Relaxed structures from a DFT study of SiMe3(NHSiMe3) adsorbed on dried amorphous SiO2, with strained, exposed Si and 1.4 free OH per nm²

They can include metastable forms and reference structures, such as a clean host or a free molecule. Learned potentials proposed many of the starting structures, and made any amorphous part.

A slab (C6H27NO58Si31), relaxed in r2SCAN+rVV10 with the first 34 atoms held:
123
Lattice="12.0481 0 0 -0.1842 12.0409 0 0 0 34" pbc="T T F"
H 6.495 8.504 5
H 1.397 2.37 5.221
H 5.891 4.253 5.189
H 11.44 11.547 5.236
O 0.269 11.591 5.618
O 0.771 2.226 5.933
O 8.161 3.645 6.092
H 10.633 4.226 6.212
Si 6.606 3.958 6.436
Si 6.571 8.685 6.449
Si 0.771 0.764 6.654
O 7.192 10.182 6.744
H 2.94 4.14 6.884
Si 9.444 3.98 7.027
O 5.941 2.668 7.147
O 7.549 7.546 7.092
O 5.076 8.57 7.086
O 2.237 0.405 7.21
O 6.488 5.182 7.481
O 9.145 0.083 7.704
O 11.695 0.874 7.784
O 9.067 5.368 7.81
O 3.884 10.753 7.875
O 9.703 2.679 7.951
Si 7.654 6.183 7.968
Si 7.948 10.878 8
Si 3.326 0.06 8.346
Si 10.2 1.178 8.301
Si 4.285 9.267 8.312
O 8.806 9.659 8.647
O 2.967 8.441 8.835
O 6.863 11.426 9.101
O 5.329 9.28 9.562
O 2.308 11.819 9.685
Si 2.973 4.284 8.367
Si 5.349 2.505 8.631
O 3.043 5.877 8.553
O 4.487 1.142 8.658
O 4.336 3.693 9.011
O 1.744 3.625 9.227
O 7.386 6.425 9.546
O 6.652 2.658 9.57
Si 2.859 7.047 9.624
O 10.421 1.039 9.877
Si 9.177 9.526 10.243
O 1.419 6.81 10.338
O 10.663 10.072 10.537
O 9.21 3.204 10.676
O 4.103 7.13 10.676
Si 7.126 11.623 10.684
Si 7.721 2.555 10.757
Si 1.367 3.29 10.784
O 9.032 8.006 10.777
O 8.067 0.984 10.923
O 11.821 3.066 10.921
Si 10.465 2.188 11.013
Si 7.745 7.043 10.995
Si 5.052 8.433 10.956
O 8.088 10.396 11.079
Si 2.054 0.287 11.164
O 2.133 1.924 11.251
O 6.464 7.902 11.523
O 0.341 11.897 11.468
O 1.764 4.601 11.704
O 5.861 11.802 11.687
Si 1.215 6.145 11.809
Si 11.376 10.682 11.869
O 4.308 9.377 12.03
O 7.048 3.127 12.085
O 8.063 5.921 12.116
O 2.852 11.647 12.268
O 10.335 1.439 12.417
O 11.749 6.101 12.408
O 0.333 9.504 12.399
O 1.966 7.25 12.769
O 10.23 11.12 12.928
Si 3.634 10.446 13.038
Si 6.316 0.054 13.304
Si 1.226 8.584 13.382
Si 9.453 0.467 13.468
O 7.736 11.71 13.495
Si 7.42 2.747 13.619
Si 8.22 5.76 13.733
H 0.674 1.502 13.796
H 11.69 2.909 13.766
O 6.202 1.605 13.875
O 2.477 9.571 13.882
O 4.876 11.162 13.899
Si 11.372 6.429 13.977
O 8.736 1.943 14.053
O 9.765 6.166 14.122
O 7.686 4.269 14.224
O 0.042 7.887 14.337
C 0.237 2.281 14.427
H 6.391 6.859 14.365
O 7.336 6.864 14.53
H 8.404 9.586 14.566
H 1.068 2.865 14.834
H 10.748 11.495 14.89
O 0.06 5.424 15.024
H 11.735 4.542 15.081
N 10.261 0.177 15.17
H 9.853 9.108 15.452
C 8.864 9.566 15.553
Si 11.331 1.519 15.83
H 9.605 3.266 16.094
H 7.601 1.116 16.226
H 8.267 8.905 16.186
H 6.552 11.624 16.172
Si 8.997 11.241 16.325
H 0.808 11.856 16.448
C 7.581 0.103 16.627
C 10.291 2.742 16.761
C 0.577 0.716 16.911
H 1.405 1.423 17.012
H 10.938 3.479 17.246
H 9.698 2.268 17.546
H 7.39 0.166 17.7
H 0.241 0.457 17.912
H 10.84 10.552 17.879
C 9.869 11.042 17.963
H 9.99 11.97 18.523
H 9.227 10.387 18.562

A slab (C6H27NO58Si31), relaxed in r2SCAN+rVV10 with the first 34 atoms held:
123
Lattice="12.0481 0 0 -0.1842 12.0409 0 0 0 34" pbc="T T F"
H 6.495 8.504 5
H 1.397 2.37 5.221
H 5.891 4.253 5.189
H 11.44 11.547 5.236
O 0.269 11.591 5.618
O 0.771 2.226 5.933
O 8.161 3.645 6.092
H 10.633 4.226 6.212
Si 6.606 3.958 6.436
Si 6.571 8.685 6.449
Si 0.771 0.764 6.654
O 7.192 10.182 6.744
H 2.94 4.14 6.884
Si 9.444 3.98 7.027
O 5.941 2.668 7.147
O 7.549 7.546 7.092
O 5.076 8.57 7.086
O 2.237 0.405 7.21
O 6.488 5.182 7.481
O 9.145 0.083 7.704
O 11.695 0.874 7.784
O 9.067 5.368 7.81
O 3.884 10.753 7.875
O 9.703 2.679 7.951
Si 7.654 6.183 7.968
Si 7.948 10.878 8
Si 3.326 0.06 8.346
Si 10.2 1.178 8.301
Si 4.285 9.267 8.312
O 8.806 9.659 8.647
O 2.967 8.441 8.835
O 6.863 11.426 9.101
O 5.329 9.28 9.562
O 2.308 11.819 9.685
Si 2.971 4.285 8.366
O 3.049 5.878 8.548
Si 5.348 2.506 8.631
O 4.488 1.141 8.658
O 4.332 3.69 9.011
O 1.739 3.629 9.225
O 7.39 6.421 9.549
O 6.645 2.664 9.579
Si 2.865 7.045 9.621
O 10.422 1.039 9.878
Si 9.174 9.527 10.244
O 1.424 6.807 10.329
O 10.658 10.078 10.543
O 9.208 3.208 10.668
O 4.109 7.128 10.672
Si 7.125 11.626 10.682
Si 7.72 2.558 10.76
Si 1.365 3.291 10.782
O 9.034 8.008 10.779
O 8.066 0.986 10.918
O 11.819 3.064 10.927
Si 10.46 2.191 11.011
Si 7.743 7.044 10.998
Si 5.053 8.433 10.958
O 8.085 10.398 11.081
Si 2.051 0.288 11.162
O 2.131 1.925 11.246
O 6.473 7.92 11.518
O 0.337 11.9 11.47
O 1.761 4.601 11.703
O 5.852 11.81 11.675
Si 1.216 6.147 11.801
Si 11.372 10.686 11.874
O 4.302 9.381 12.023
O 7.064 3.124 12.098
O 8.061 5.94 12.135
O 2.846 11.649 12.27
O 10.315 1.447 12.418
O 11.746 6.108 12.388
O 0.323 9.507 12.409
O 1.962 7.255 12.76
O 10.226 11.126 12.936
Si 3.628 10.444 13.036
Si 6.303 0.061 13.289
Si 1.223 8.583 13.383
Si 9.443 0.472 13.472
O 7.725 11.715 13.48
Si 7.424 2.749 13.636
H 0.693 1.438 13.729
H 11.727 2.857 13.746
Si 8.208 5.758 13.751
O 6.197 1.607 13.876
O 2.471 9.573 13.881
O 4.874 11.165 13.892
Si 11.375 6.422 13.96
O 8.731 1.933 14.084
O 9.767 6.186 14.111
O 7.7 4.266 14.239
O 0.041 7.879 14.338
C 0.283 2.212 14.382
O 7.238 6.754 14.583
H 7.461 7.688 14.573
H 8.134 9.769 14.66
H 1.131 2.78 14.778
H 10.689 11.437 14.91
H 11.783 4.499 14.987
O 0.068 5.399 14.985
N 10.248 0.162 15.182
H 9.511 9.093 15.553
C 8.591 9.678 15.647
Si 11.408 1.455 15.805
H 6.943 0.457 15.941
H 9.687 3.184 16.178
H 7.918 9.133 16.316
H 0.849 11.725 16.308
Si 8.946 11.351 16.382
C 7.644 0.349 16.765
C 0.658 0.575 16.819
C 10.468 2.721 16.784
H 1.508 1.254 16.925
H 7.933 1.353 17.079
H 11.159 3.504 17.112
H 6.931 11.921 17.599
H 10.007 2.307 17.683
H 0.34 0.284 17.817
H 10.783 10.49 17.849
C 9.86 11.055 17.982
H 10.083 11.965 18.54
H 9.197 10.448 18.606

A slab (C6H27NO58Si31), relaxed in r2SCAN+rVV10 with the first 34 atoms held:
123
Lattice="12.0481 0 0 -0.1842 12.0409 0 0 0 34" pbc="T T F"
H 6.495 8.504 5
H 1.397 2.37 5.221
H 5.891 4.253 5.189
H 11.44 11.547 5.236
O 0.269 11.591 5.618
O 0.771 2.226 5.933
O 8.161 3.645 6.092
H 10.633 4.226 6.212
Si 6.606 3.958 6.436
Si 6.571 8.685 6.449
Si 0.771 0.764 6.654
O 7.192 10.182 6.744
H 2.94 4.14 6.884
Si 9.444 3.98 7.027
O 5.941 2.668 7.147
O 7.549 7.546 7.092
O 5.076 8.57 7.086
O 2.237 0.405 7.21
O 6.488 5.182 7.481
O 9.145 0.083 7.704
O 11.695 0.874 7.784
O 9.067 5.368 7.81
O 3.884 10.753 7.875
O 9.703 2.679 7.951
Si 7.654 6.183 7.968
Si 7.948 10.878 8
Si 3.326 0.06 8.346
Si 10.2 1.178 8.301
Si 4.285 9.267 8.312
O 8.806 9.659 8.647
O 2.967 8.441 8.835
O 6.863 11.426 9.101
O 5.329 9.28 9.562
O 2.308 11.819 9.685
Si 2.971 4.284 8.368
Si 5.349 2.506 8.632
O 3.042 5.878 8.554
O 4.488 1.141 8.658
O 4.335 3.693 9.01
O 1.742 3.625 9.227
O 7.374 6.435 9.541
O 6.649 2.663 9.577
Si 2.859 7.047 9.626
O 10.421 1.037 9.877
Si 9.178 9.53 10.242
O 1.421 6.81 10.342
O 10.664 10.074 10.534
O 9.211 3.203 10.673
O 4.108 7.131 10.674
Si 7.125 11.625 10.685
Si 7.722 2.557 10.761
Si 1.366 3.289 10.785
O 9.032 8.009 10.773
O 8.066 0.985 10.921
O 11.821 3.061 10.924
Si 10.464 2.186 11.014
Si 7.747 7.044 10.986
Si 5.052 8.434 10.957
O 8.085 10.395 11.079
Si 2.054 0.288 11.164
O 2.135 1.924 11.251
O 6.467 7.904 11.539
O 0.341 11.899 11.467
O 1.76 4.601 11.705
O 5.858 11.805 11.687
Si 1.211 6.144 11.813
Si 11.378 10.682 11.867
O 4.314 9.376 12.035
O 7.061 3.128 12.095
O 8.07 5.918 12.096
O 2.853 11.645 12.266
O 10.328 1.437 12.418
O 11.744 6.1 12.409
O 0.333 9.504 12.395
O 1.962 7.25 12.771
O 10.228 11.117 12.923
Si 3.631 10.446 13.041
Si 6.313 0.058 13.304
Si 1.221 8.583 13.383
Si 9.451 0.461 13.471
O 7.733 11.706 13.491
Si 7.431 2.748 13.63
Si 8.2 5.761 13.717
H 0.652 1.517 13.821
H 11.647 2.908 13.807
O 6.207 1.608 13.878
H 6.726 7.411 13.886
O 2.473 9.572 13.88
O 4.875 11.163 13.899
Si 11.356 6.43 13.976
O 8.739 1.931 14.068
O 9.747 6.173 14.115
O 7.719 4.266 14.233
O 0.03 7.89 14.332
C 0.204 2.283 14.461
O 7.218 6.817 14.46
H 8.431 9.593 14.496
H 1.028 2.873 14.873
H 10.744 11.475 14.889
O 0.037 5.431 15.032
H 11.709 4.551 15.097
N 10.251 0.151 15.171
H 9.831 9.062 15.428
C 8.848 9.535 15.5
Si 11.309 1.492 15.854
H 9.571 3.222 16.148
H 8.212 8.875 16.095
H 7.574 1.062 16.203
H 6.535 11.563 16.182
Si 8.983 11.197 16.307
H 0.808 11.841 16.435
C 7.567 0.055 16.618
C 10.26 2.691 16.806
C 0.56 0.68 16.921
H 1.376 1.396 17.05
H 10.903 3.425 17.302
H 9.671 2.2 17.585
H 7.388 0.132 17.693
H 10.822 10.474 17.847
H 0.22 0.385 17.911
C 9.852 10.962 17.941
H 9.209 10.295 18.525
H 9.972 11.879 18.519

A slab (C6H27NO58Si31), relaxed in r2SCAN+rVV10 with the first 34 atoms held:
123
Lattice="12.0481 0 0 -0.1842 12.0409 0 0 0 34" pbc="T T F"
H 6.495 8.504 5
H 1.397 2.37 5.221
H 5.891 4.253 5.189
H 11.44 11.547 5.236
O 0.269 11.591 5.618
O 0.771 2.226 5.933
O 8.161 3.645 6.092
H 10.633 4.226 6.212
Si 6.606 3.958 6.436
Si 6.571 8.685 6.449
Si 0.771 0.764 6.654
O 7.192 10.182 6.744
H 2.94 4.14 6.884
Si 9.444 3.98 7.027
O 5.941 2.668 7.147
O 7.549 7.546 7.092
O 5.076 8.57 7.086
O 2.237 0.405 7.21
O 6.488 5.182 7.481
O 9.145 0.083 7.704
O 11.695 0.874 7.784
O 9.067 5.368 7.81
O 3.884 10.753 7.875
O 9.703 2.679 7.951
Si 7.654 6.183 7.968
Si 7.948 10.878 8
Si 3.326 0.06 8.346
Si 10.2 1.178 8.301
Si 4.285 9.267 8.312
O 8.806 9.659 8.647
O 2.967 8.441 8.835
O 6.863 11.426 9.101
O 5.329 9.28 9.562
O 2.308 11.819 9.685
Si 2.939 4.271 8.354
O 3.003 5.868 8.502
O 4.484 1.144 8.65
Si 5.336 2.515 8.646
O 4.303 3.695 9.001
O 1.703 3.601 9.199
O 7.372 6.432 9.537
Si 2.865 7.029 9.585
O 6.54 2.666 9.718
O 10.374 1.05 9.88
O 1.416 6.819 10.283
Si 9.171 9.532 10.252
O 4.14 7.064 10.604
O 9.084 3.209 10.657
O 9.05 8.002 10.743
O 10.599 10.135 10.699
Si 7.07 11.58 10.682
Si 1.306 3.278 10.755
Si 7.618 2.537 10.911
O 11.75 3.08 10.898
Si 5.053 8.384 10.929
O 7.98 0.948 10.991
Si 10.37 2.24 10.975
Si 7.766 7.04 10.977
O 8.046 10.36 11.058
Si 2.043 0.269 11.175
O 2.071 1.914 11.242
O 6.471 7.879 11.525
O 0.336 11.876 11.531
O 1.705 4.604 11.649
O 5.774 11.666 11.642
Si 1.202 6.164 11.75
O 4.23 9.284 11.976
Si 11.366 10.707 12.02
O 8.147 5.92 12.065
O 7.073 3.001 12.337
O 11.743 6.17 12.346
O 2.853 11.606 12.262
O 10.157 1.492 12.373
O 0.256 9.49 12.548
H 4.481 2.943 12.686
O 1.982 7.253 12.702
H 4.935 4.635 12.939
Si 3.612 10.364 13.007
O 10.282 11.239 13.158
Si 9.294 0.392 13.262
C 4.344 3.805 13.335
H 3.294 4.105 13.292
O 7.721 11.484 13.338
Si 6.11 11.899 13.259
Si 1.245 8.541 13.421
Si 8.461 5.593 13.631
O 6.255 1.329 13.883
Si 7.504 2.613 13.912
Si 11.423 6.413 13.944
O 2.485 9.523 13.891
O 4.875 10.976 13.881
O 8.551 4.033 13.988
O 9.811 6.417 14.066
O 8.746 1.546 14.322
H 6.895 7.04 14.38
O 0.181 7.771 14.425
O 7.221 6.154 14.553
H 11.529 4.399 14.861
O -0.006 5.212 14.852
Si 4.705 3.461 15.113
H 4.049 1.068 15.218
N 6.542 3.302 15.374
H 6.838 4.285 15.429
H 2.715 2.173 15.569
C 3.778 1.98 15.747
H 3.2 5.257 15.77
H 4.863 5.833 15.829
C 4.217 4.987 16.073
H 7.615 0.296 16.247
H 9.534 2.723 16.346
H 5.93 0.445 16.759
H 3.898 1.816 16.819
C 6.951 0.76 16.975
Si 7.142 2.604 16.971
C 8.912 3.15 17.132
H 8.998 4.239 17.083
H 4.211 4.859 17.154
H 7.215 0.386 17.968
H 9.304 2.83 18.101
H 6.229 4.465 18.349
H 5.122 3.085 18.388
C 6.173 3.375 18.364
H 6.627 3.039 19.301

A slab (C6H27NO58Si31), relaxed in r2SCAN+rVV10 with the first 34 atoms held:
123
Lattice="12.0481 0 0 -0.1842 12.0409 0 0 0 34" pbc="T T F"
H 6.495 8.504 5
H 1.397 2.37 5.221
H 5.891 4.253 5.189
H 11.44 11.547 5.236
O 0.269 11.591 5.618
O 0.771 2.226 5.933
O 8.161 3.645 6.092
H 10.633 4.226 6.212
Si 6.606 3.958 6.436
Si 6.571 8.685 6.449
Si 0.771 0.764 6.654
O 7.192 10.182 6.744
H 2.94 4.14 6.884
Si 9.444 3.98 7.027
O 5.941 2.668 7.147
O 7.549 7.546 7.092
O 5.076 8.57 7.086
O 2.237 0.405 7.21
O 6.488 5.182 7.481
O 9.145 0.083 7.704
O 11.695 0.874 7.784
O 9.067 5.368 7.81
O 3.884 10.753 7.875
O 9.703 2.679 7.951
Si 7.654 6.183 7.968
Si 7.948 10.878 8
Si 3.326 0.06 8.346
Si 10.2 1.178 8.301
Si 4.285 9.267 8.312
O 8.806 9.659 8.647
O 2.967 8.441 8.835
O 6.863 11.426 9.101
O 5.329 9.28 9.562
O 2.308 11.819 9.685
Si 2.979 4.291 8.352
O 3.071 5.883 8.514
Si 5.341 2.506 8.634
O 4.484 1.142 8.653
O 4.332 3.696 9.007
O 1.745 3.632 9.199
O 6.59 2.653 9.649
O 7.402 6.397 9.557
Si 2.864 7.038 9.595
O 10.463 1.074 9.869
O 1.401 6.787 10.253
Si 9.112 9.526 10.278
O 9.17 3.248 10.538
O 4.096 7.119 10.658
O 10.529 10.164 10.729
Si 7.073 11.625 10.68
Si 7.734 2.523 10.758
Si 1.365 3.316 10.755
O 9.014 7.997 10.787
O 8.11 0.944 10.851
Si 10.451 2.295 10.921
O 11.809 3.151 10.875
Si 7.742 7.004 11.021
Si 5.051 8.415 10.952
O 7.959 10.342 11.085
Si 2.031 0.288 11.165
O 2.093 1.933 11.242
O 6.454 7.867 11.521
O 0.316 11.908 11.502
O 5.795 11.923 11.643
O 1.782 4.623 11.667
Si 1.198 6.168 11.74
O 4.312 9.383 12.006
Si 11.336 10.755 12.016
O 7.223 2.978 12.194
O 8.073 5.908 12.169
O 10.2 1.589 12.33
O 11.749 6.106 12.341
O 2.829 11.638 12.261
O 0.22 9.552 12.571
O 1.946 7.308 12.657
H 3.863 5.653 12.893
H 4.892 4.232 13.033
Si 3.613 10.428 13.024
O 10.255 11.324 13.145
Si 9.337 0.523 13.24
Si 6.267 0.076 13.276
O 7.699 11.711 13.322
Si 1.202 8.568 13.416
C 4.552 5.132 13.554
H 5.408 5.79 13.705
Si 7.539 2.657 13.756
Si 8.3 5.698 13.786
H 0.547 1.336 13.947
H 2.401 3.433 13.863
O 2.475 9.549 13.865
O 4.864 11.161 13.86
O 6.254 1.577 13.978
Si 11.443 6.298 13.958
O 9.826 6.179 14.115
O 8.814 1.745 14.251
O 7.856 4.178 14.278
O 0.12 7.754 14.369
O 7.314 6.652 14.655
H 7.571 7.572 14.743
H 11.533 2.455 14.81
N 2.382 3.699 14.845
H 0.912 4.74 14.814
C 0.265 1.702 14.94
O -0.007 5.118 14.854
H 3.435 0.73 15.132
Si 3.767 4.735 15.195
H 11.892 0.856 15.491
H 2.414 6.807 15.465
Si 1.745 2.396 15.84
H 5.342 2.946 15.922
C 2.981 1.015 16.084
C 3.168 6.281 16.052
H 4.001 6.968 16.227
C 5.006 3.904 16.323
H 5.877 4.554 16.439
H 2.492 0.128 16.496
H 3.793 1.291 16.759
H 2.718 6.049 17.02
H 4.597 3.719 17.32
H 0.519 3.925 17.347
C 1.261 3.136 17.481
H 2.121 3.562 18.002
H 0.832 2.373 18.135
